Relaxed point defects in Co10GaB3 (Fm-3m)

Each is one defect in a periodic cell, named by the atoms that it adds and removes. Nearby atoms may have rearranged, and its site needn't be the most stable one. Unless it was free, the lattice is the bulk crystal's, which may come from another functional.

One interstitial As atom (AsB24Co80Ga8, net moment 102.5 μB), relaxed in r2SCAN with the lattice free:
113
Lattice="0 10.3856 0 -10.3856 0 0 0 0 10.3856" pbc="T T T"
Co -6.422 1.229 1.224
Co -3.984 1.229 1.224
Co -9.166 3.973 1.224
Co -1.241 3.973 1.224
Co -9.166 6.41 1.224
Co -1.241 6.41 1.224
Co -6.422 9.154 1.224
Co -3.984 9.154 1.224
Co -5.203 3.452 1.742
Co -6.943 5.191 1.742
Co -3.464 5.191 1.742
Co -5.203 6.931 1.742
Co -0.01 1.792 1.787
Co -0.01 8.591 1.787
Co -8.602 10.384 1.787
Co -1.804 10.384 1.787
B -0.01 5.191 2.268
B -5.203 10.384 2.268
Ga -7.821 2.574 2.569
Ga -2.586 2.574 2.569
Ga -7.821 7.809 2.569
Ga -2.586 7.809 2.569
B -5.203 5.191 2.929
B -0.01 10.384 2.923
Co -5.203 1.747 3.447
Co -8.647 5.191 3.447
Co -1.759 5.191 3.447
Co -5.203 8.635 3.447
Co -0.01 3.467 3.462
Co -0.01 6.915 3.462
Co -6.927 10.384 3.462
Co -3.479 10.384 3.462
Co -9.166 1.229 3.967
Co -1.241 1.229 3.967
Co -6.439 3.956 3.951
Co -3.968 3.956 3.951
Co -6.439 6.427 3.951
Co -3.968 6.427 3.951
Co -9.166 9.154 3.967
Co -1.241 9.154 3.967
Co -6.943 1.747 5.186
Co -3.464 1.747 5.186
B -0.01 2.274 5.186
B -5.203 2.935 5.186
Co -8.647 3.452 5.186
Co -1.759 3.452 5.186
B -7.46 5.191 5.186
B -2.946 5.191 5.186
Co -8.647 6.931 5.186
Co -1.759 6.931 5.186
B -5.203 7.448 5.186
B -0.01 8.109 5.186
Co -6.943 8.635 5.186
Co -3.464 8.635 5.186
B -8.121 10.384 5.186
B -2.285 10.384 5.186
Co -9.166 1.229 6.405
Co -1.241 1.229 6.405
Co -6.439 3.956 6.421
Co -3.968 3.956 6.421
Co -6.439 6.427 6.421
Co -3.968 6.427 6.421
Co -9.166 9.154 6.405
Co -1.241 9.154 6.405
Co -5.203 1.747 6.926
Co -0.01 3.467 6.91
Co -8.647 5.191 6.926
Co -1.759 5.191 6.926
Co -0.01 6.915 6.91
Co -5.203 8.635 6.926
Co -6.927 10.384 6.91
Co -3.479 10.384 6.91
B -5.203 5.191 7.443
B -0.01 10.384 7.449
Ga -7.821 2.574 7.804
Ga -2.586 2.574 7.804
Ga -7.821 7.809 7.804
Ga -2.586 7.809 7.804
B -0.01 5.191 8.104
B -5.203 10.384 8.104
Co -0.01 1.792 8.585
Co -5.203 3.452 8.63
Co -6.943 5.191 8.63
Co -3.464 5.191 8.63
Co -5.203 6.931 8.63
Co -0.01 8.591 8.585
Co -8.602 10.384 8.585
Co -1.804 10.384 8.585
Co -6.422 1.229 9.149
Co -3.984 1.229 9.149
Co -9.166 3.973 9.149
Co -1.241 3.973 9.149
Co -9.166 6.41 9.149
Co -1.241 6.41 9.149
Co -6.422 9.154 9.149
Co -3.984 9.154 9.149
Co -8.602 1.792 10.379
Co -1.804 1.792 10.379
B -5.203 2.274 10.379
B -0.01 2.928 10.379
Co -6.927 3.467 10.379
Co -3.479 3.467 10.379
B -8.121 5.191 10.379
B -2.285 5.191 10.379
Co -6.927 6.915 10.379
Co -3.479 6.915 10.379
B -0.01 7.455 10.379
B -5.203 8.109 10.379
Co -8.602 8.591 10.379
Co -1.804 8.591 10.379
B -7.467 10.384 10.379
B -2.94 10.384 10.379
As -0.01 10.384 10.379
